Relaxed surfaces of Zn2GaO2N (Cmc21)

Miller indices refer to the conventional cell with roughly a = 9.7 Å, b = 5.6 Å, c = 5.2 Å. A slab's termination, or an adsorbate's site, needn't be the most stable one. Unless it was free, the lattice is the bulk crystal's, which may come from another functional.

A (100) slab (6 Ga, 6 N, 12 O and 12 Zn atoms), relaxed in r2SCAN:
36
Lattice="5.2293 0 0 0 5.5901 0 0 0 26.6462" pbc="T T F"
O 0.608 0.941 7.004
O 3.222 4.65 7.004
Zn 2.49 0.805 7.206
Zn 5.104 4.785 7.206
N 3.325 1.927 8.518
Ga 5.209 1.926 8.471
N 0.711 3.663 8.518
Ga 2.595 3.664 8.471
O 0.594 0.971 10.051
Zn 2.629 0.958 10.089
Zn 0.014 4.632 10.089
O 3.209 4.619 10.051
Zn 0.02 1.835 11.766
O 3.217 1.831 11.786
O 0.602 3.759 11.786
Zn 2.634 3.755 11.766
N 0.712 0.876 13.323
Ga 2.6 0.871 13.323
N 3.327 4.714 13.323
Ga 5.215 4.72 13.323
Zn 0.02 1.835 14.881
O 3.217 1.831 14.86
O 0.602 3.759 14.86
Zn 2.634 3.755 14.881
O 0.594 0.971 16.595
Zn 2.629 0.958 16.557
Zn 0.014 4.632 16.557
O 3.209 4.619 16.595
N 3.325 1.927 18.128
N 0.711 3.663 18.128
Ga 5.209 1.926 18.175
Ga 2.595 3.664 18.175
Zn 2.49 0.805 19.44
Zn 5.104 4.785 19.44
O 0.608 0.941 19.642
O 3.222 4.65 19.642
